Relaxed structures from a DFT study of the reaction Si2H6(g) → Si2H5* + H* (dissociative adsorption) at the two atoms of one dimer (bare Si and bare Si) on clean Si(001)-2×1, strained by −1.5% in its plane

They can include metastable forms and reference structures, such as a clean host or a free molecule. Learned potentials proposed many of the starting structures, and made any amorphous part.

A slab (H38Si114), relaxed in r2SCAN+rVV10 with the first 64 atoms held:
152
Lattice="15.1441 0 0 0 15.1441 0 0 0 27.5" pbc="T T F"
H 1.893 0.771 6
H 5.679 0.771 6
H 9.465 0.771 6
H 13.251 0.771 6
H 1.893 3.015 6
H 5.679 3.015 6
H 9.465 3.015 6
H 13.251 3.015 6
H 1.893 4.557 6
H 5.679 4.557 6
H 9.465 4.557 6
H 13.251 4.557 6
H 1.893 6.801 6
H 5.679 6.801 6
H 9.465 6.801 6
H 13.251 6.801 6
H 1.893 8.343 6
H 5.679 8.343 6
H 9.465 8.343 6
H 13.251 8.343 6
H 1.893 10.587 6
H 5.679 10.587 6
H 9.465 10.587 6
H 13.251 10.587 6
H 1.893 12.129 6
H 5.679 12.129 6
H 9.465 12.129 6
H 13.251 12.129 6
H 1.893 14.373 6
H 5.679 14.373 6
H 9.465 14.373 6
H 13.251 14.373 6
Si 1.893 1.893 6.98
Si 5.679 1.893 6.98
Si 9.465 1.893 6.98
Si 13.251 1.893 6.98
Si 1.893 5.679 6.98
Si 5.679 5.679 6.98
Si 9.465 5.679 6.98
Si 13.251 5.679 6.98
Si 1.893 9.465 6.98
Si 5.679 9.465 6.98
Si 9.465 9.465 6.98
Si 13.251 9.465 6.98
Si 1.893 13.251 6.98
Si 5.679 13.251 6.98
Si 9.465 13.251 6.98
Si 13.251 13.251 6.98
Si 0 1.893 8.354
Si 3.786 1.893 8.354
Si 7.572 1.893 8.354
Si 11.358 1.893 8.354
Si 0 5.679 8.354
Si 3.786 5.679 8.354
Si 7.572 5.679 8.354
Si 11.358 5.679 8.354
Si 0 9.465 8.354
Si 3.786 9.465 8.354
Si 7.572 9.465 8.354
Si 11.358 9.465 8.354
Si 0 13.251 8.354
Si 3.786 13.251 8.354
Si 7.572 13.251 8.354
Si 11.358 13.251 8.354
Si 3.845 -0.001 9.727
Si 7.553 0 9.727
Si 11.422 0 9.727
Si 15.126 0.002 9.725
Si 3.802 3.786 9.725
Si 7.507 3.786 9.725
Si 11.376 3.786 9.727
Si 15.082 3.786 9.728
Si 3.847 7.572 9.726
Si 7.555 7.572 9.725
Si 11.425 7.571 9.725
Si 15.128 7.57 9.725
Si 3.802 11.358 9.724
Si 7.508 11.358 9.723
Si 11.379 11.359 9.724
Si 15.08 11.358 9.723
Si 1.915 -0.001 11.005
Si 9.492 0.001 11.003
Si 1.867 3.786 11.006
Si 9.436 3.787 11.001
Si 1.918 7.574 11.007
Si 9.495 7.57 10.999
Si 1.864 11.358 10.999
Si 9.439 11.361 10.994
Si 13.282 0.001 11.194
Si 5.648 3.785 11.193
Si 13.222 3.785 11.196
Si 5.707 7.572 11.192
Si 13.284 7.57 11.193
Si 5.65 11.359 11.19
Si 13.223 11.358 11.193
Si 5.705 15.142 11.195
Si 9.465 1.894 12.348
Si 9.465 5.679 12.348
Si 1.894 9.468 12.344
Si 9.474 9.469 12.336
Si 1.89 13.25 12.342
Si 9.464 13.249 12.346
Si 1.895 1.892 12.351
Si 1.896 5.68 12.352
Si 5.676 1.892 12.611
Si 13.255 1.893 12.617
Si 5.677 5.679 12.611
Si 13.254 5.678 12.618
Si 5.677 9.467 12.608
Si 13.265 9.463 12.609
Si 5.672 13.248 12.614
Si 13.263 13.251 12.612
Si 3.692 1.778 13.895
Si 11.261 1.784 13.891
Si 0.101 2.001 13.896
Si 7.665 2.005 13.888
Si 0.1 5.567 13.896
Si 7.665 5.564 13.889
Si 3.694 5.795 13.896
Si 11.261 5.791 13.893
Si 11.272 9.347 13.878
Si 3.678 9.369 13.869
Si 0.104 9.591 13.893
Si 7.675 9.575 13.867
Si 0.104 13.122 13.895
Si 7.664 13.138 13.886
Si 3.668 13.35 13.869
Si 11.269 13.369 13.881
Si 8.555 -0.001 14.626
Si 2.807 3.787 14.636
Si 10.362 3.787 14.631
Si 0.989 7.58 14.618
Si 8.555 7.571 14.622
Si 10.395 11.356 14.612
Si 0.993 15.132 14.622
Si 2.872 11.358 14.788
Si 10.77 -0.001 15.384
Si 0.592 3.784 15.389
Si 8.146 3.785 15.389
Si 3.202 7.591 15.371
Si 10.768 7.576 15.384
Si 8.181 11.349 15.362
Si 0.562 11.355 15.428
Si 3.206 15.128 15.375
H 6.209 8.869 16.528
H 3.494 11.221 16.458
H 5.473 12.604 16.499
Si 4.745 11.6 17.302
Si 5.852 9.59 17.774
H 4.128 12.235 18.493
H 4.936 8.762 18.596
H 7.07 9.917 18.555

A slab (H38Si114), relaxed in r2SCAN+rVV10 with the first 64 atoms held:
152
Lattice="15.1441 0 0 0 15.1441 0 0 0 27.5" pbc="T T F"
H 1.893 0.771 6
H 5.679 0.771 6
H 9.465 0.771 6
H 13.251 0.771 6
H 1.893 3.015 6
H 5.679 3.015 6
H 9.465 3.015 6
H 13.251 3.015 6
H 1.893 4.557 6
H 5.679 4.557 6
H 9.465 4.557 6
H 13.251 4.557 6
H 1.893 6.801 6
H 5.679 6.801 6
H 9.465 6.801 6
H 13.251 6.801 6
H 1.893 8.343 6
H 5.679 8.343 6
H 9.465 8.343 6
H 13.251 8.343 6
H 1.893 10.587 6
H 5.679 10.587 6
H 9.465 10.587 6
H 13.251 10.587 6
H 1.893 12.129 6
H 5.679 12.129 6
H 9.465 12.129 6
H 13.251 12.129 6
H 1.893 14.373 6
H 5.679 14.373 6
H 9.465 14.373 6
H 13.251 14.373 6
Si 1.893 1.893 6.98
Si 5.679 1.893 6.98
Si 9.465 1.893 6.98
Si 13.251 1.893 6.98
Si 1.893 5.679 6.98
Si 5.679 5.679 6.98
Si 9.465 5.679 6.98
Si 13.251 5.679 6.98
Si 1.893 9.465 6.98
Si 5.679 9.465 6.98
Si 9.465 9.465 6.98
Si 13.251 9.465 6.98
Si 1.893 13.251 6.98
Si 5.679 13.251 6.98
Si 9.465 13.251 6.98
Si 13.251 13.251 6.98
Si 0 1.893 8.354
Si 3.786 1.893 8.354
Si 7.572 1.893 8.354
Si 11.358 1.893 8.354
Si 0 5.679 8.354
Si 3.786 5.679 8.354
Si 7.572 5.679 8.354
Si 11.358 5.679 8.354
Si 0 9.465 8.354
Si 3.786 9.465 8.354
Si 7.572 9.465 8.354
Si 11.358 9.465 8.354
Si 0 13.251 8.354
Si 3.786 13.251 8.354
Si 7.572 13.251 8.354
Si 11.358 13.251 8.354
Si 3.853 -0.001 9.727
Si 7.557 0 9.728
Si 11.419 -0.001 9.727
Si 15.127 0 9.727
Si 3.804 3.786 9.726
Si 7.511 3.787 9.727
Si 11.374 3.787 9.726
Si 15.079 3.787 9.726
Si 3.851 7.572 9.726
Si 7.55 7.569 9.723
Si 11.417 7.572 9.726
Si 15.127 7.571 9.724
Si 3.807 11.36 9.723
Si 7.507 11.359 9.723
Si 11.374 11.358 9.724
Si 15.08 11.359 9.723
Si 1.923 0.002 11.002
Si 1.864 3.788 11.001
Si 9.439 3.785 11.008
Si 1.921 7.573 11
Si 9.484 7.565 10.999
Si 1.868 11.363 10.993
Si 9.435 11.36 10.997
Si 9.492 15.138 11.011
Si 13.279 0.001 11.193
Si 5.65 3.785 11.194
Si 13.22 3.786 11.195
Si 5.708 7.574 11.197
Si 13.279 7.57 11.189
Si 5.65 11.359 11.193
Si 13.222 11.361 11.188
Si 5.712 15.14 11.199
Si 1.894 1.896 12.347
Si 1.892 5.681 12.348
Si 1.898 9.473 12.336
Si 9.452 9.459 12.327
Si 1.897 13.251 12.346
Si 9.467 1.891 12.351
Si 9.467 5.679 12.356
Si 9.467 13.244 12.355
Si 5.684 1.892 12.615
Si 13.249 1.894 12.614
Si 5.679 5.678 12.614
Si 13.249 5.681 12.614
Si 5.685 9.47 12.614
Si 13.25 9.465 12.6
Si 5.692 13.246 12.622
Si 13.247 13.252 12.611
Si 11.239 9.365 13.833
Si 3.692 1.785 13.89
Si 11.263 1.782 13.895
Si 0.096 2.007 13.889
Si 7.674 1.998 13.895
Si 0.094 5.567 13.891
Si 7.666 5.563 13.896
Si 3.688 5.795 13.892
Si 11.267 5.797 13.902
Si 3.689 9.36 13.886
Si 0.099 9.579 13.866
Si 7.675 9.596 13.891
Si 0.095 13.14 13.882
Si 7.681 13.116 13.907
Si 3.694 13.362 13.891
Si 11.255 13.355 13.88
Si 0.988 0 14.625
Si 2.797 3.789 14.632
Si 10.372 3.789 14.636
Si 0.984 7.576 14.622
Si 8.544 7.58 14.613
Si 2.795 11.361 14.637
Si 8.563 15.13 14.628
Si 10.463 11.349 14.776
Si 3.202 0.002 15.384
Si 0.581 3.787 15.39
Si 8.157 3.781 15.391
Si 3.197 7.58 15.385
Si 10.762 7.606 15.358
Si 8.16 11.348 15.437
Si 0.565 11.354 15.378
Si 10.777 15.135 15.379
H 11.486 11.251 16.249
H 13.748 8.694 16.344
Si 13.332 9.059 17.721
Si 11.689 10.739 17.704
H 10.349 10.297 18.146
H 12.755 7.878 18.406
H 12.078 11.991 18.398
H 14.507 9.56 18.477

A slab (H38Si114), relaxed in r2SCAN+rVV10 with the first 64 atoms held:
152
Lattice="15.1441 0 0 0 15.1441 0 0 0 27.5" pbc="T T F"
H 1.893 0.771 6
H 5.679 0.771 6
H 9.465 0.771 6
H 13.251 0.771 6
H 1.893 3.015 6
H 5.679 3.015 6
H 9.465 3.015 6
H 13.251 3.015 6
H 1.893 4.557 6
H 5.679 4.557 6
H 9.465 4.557 6
H 13.251 4.557 6
H 1.893 6.801 6
H 5.679 6.801 6
H 9.465 6.801 6
H 13.251 6.801 6
H 1.893 8.343 6
H 5.679 8.343 6
H 9.465 8.343 6
H 13.251 8.343 6
H 1.893 10.587 6
H 5.679 10.587 6
H 9.465 10.587 6
H 13.251 10.587 6
H 1.893 12.129 6
H 5.679 12.129 6
H 9.465 12.129 6
H 13.251 12.129 6
H 1.893 14.373 6
H 5.679 14.373 6
H 9.465 14.373 6
H 13.251 14.373 6
Si 1.893 1.893 6.98
Si 5.679 1.893 6.98
Si 9.465 1.893 6.98
Si 13.251 1.893 6.98
Si 1.893 5.679 6.98
Si 5.679 5.679 6.98
Si 9.465 5.679 6.98
Si 13.251 5.679 6.98
Si 1.893 9.465 6.98
Si 5.679 9.465 6.98
Si 9.465 9.465 6.98
Si 13.251 9.465 6.98
Si 1.893 13.251 6.98
Si 5.679 13.251 6.98
Si 9.465 13.251 6.98
Si 13.251 13.251 6.98
Si 0 1.893 8.354
Si 3.786 1.893 8.354
Si 7.572 1.893 8.354
Si 11.358 1.893 8.354
Si 0 5.679 8.354
Si 3.786 5.679 8.354
Si 7.572 5.679 8.354
Si 11.358 5.679 8.354
Si 0 9.465 8.354
Si 3.786 9.465 8.354
Si 7.572 9.465 8.354
Si 11.358 9.465 8.354
Si 0 13.251 8.354
Si 3.786 13.251 8.354
Si 7.572 13.251 8.354
Si 11.358 13.251 8.354
Si 3.848 0 9.726
Si 7.554 0 9.725
Si 11.419 0 9.727
Si 15.125 0 9.725
Si 3.803 3.786 9.725
Si 7.511 3.787 9.728
Si 11.373 3.785 9.726
Si 15.079 3.786 9.726
Si 3.849 7.572 9.725
Si 7.556 7.572 9.725
Si 11.423 7.571 9.724
Si 15.127 7.572 9.726
Si 3.805 11.358 9.725
Si 7.513 11.358 9.728
Si 11.379 11.36 9.723
Si 15.082 11.358 9.726
Si 1.918 0 11.002
Si 9.489 -0.001 11.007
Si 1.865 3.787 11.002
Si 9.44 3.788 11.009
Si 1.921 7.573 11.003
Si 9.495 7.57 10.999
Si 1.867 11.356 11.003
Si 9.446 11.358 11.002
Si 5.708 0 11.192
Si 13.279 0.002 11.194
Si 5.649 3.787 11.193
Si 13.218 3.786 11.194
Si 5.708 7.572 11.191
Si 13.281 7.571 11.193
Si 5.652 11.356 11.193
Si 13.222 11.359 11.193
Si 1.891 1.894 12.347
Si 1.892 5.679 12.348
Si 9.465 5.682 12.349
Si 9.475 9.466 12.336
Si 1.892 13.251 12.346
Si 9.46 1.891 12.351
Si 1.896 9.464 12.352
Si 9.463 13.248 12.351
Si 5.677 1.893 12.611
Si 13.246 1.894 12.614
Si 5.68 5.681 12.612
Si 13.241 5.679 12.613
Si 5.683 9.463 12.611
Si 13.245 9.465 12.609
Si 5.677 13.251 12.61
Si 13.249 13.253 12.612
Si 3.688 1.781 13.891
Si 11.255 1.789 13.893
Si 0.094 2.004 13.89
Si 7.662 2.006 13.894
Si 0.089 5.561 13.886
Si 7.679 5.579 13.873
Si 3.69 5.787 13.889
Si 11.256 5.807 13.898
Si 11.26 9.34 13.891
Si 3.695 9.353 13.893
Si 0.091 9.577 13.886
Si 7.693 9.563 13.852
Si 0.095 13.139 13.889
Si 7.663 13.141 13.891
Si 3.689 13.364 13.889
Si 11.261 13.367 13.893
Si 0.989 -0.001 14.631
Si 8.556 0.002 14.633
Si 2.794 3.785 14.631
Si 10.363 3.8 14.624
Si 0.974 7.568 14.624
Si 2.799 11.358 14.63
Si 10.381 11.352 14.619
Si 8.484 7.573 14.785
Si 3.207 -0.001 15.391
Si 10.773 0.004 15.39
Si 0.577 3.785 15.39
Si 8.145 3.8 15.375
Si 3.188 7.568 15.38
Si 10.792 7.576 15.424
Si 8.159 11.343 15.357
Si 0.582 11.356 15.387
H 7.752 7.474 16.401
H 5.902 9.02 16.588
Si 6.883 8.281 17.411
H 9.667 9.68 18.019
H 6.221 7.165 18.13
Si 8.364 9.554 18.709
H 7.754 10.88 18.958
H 8.549 8.832 19.995
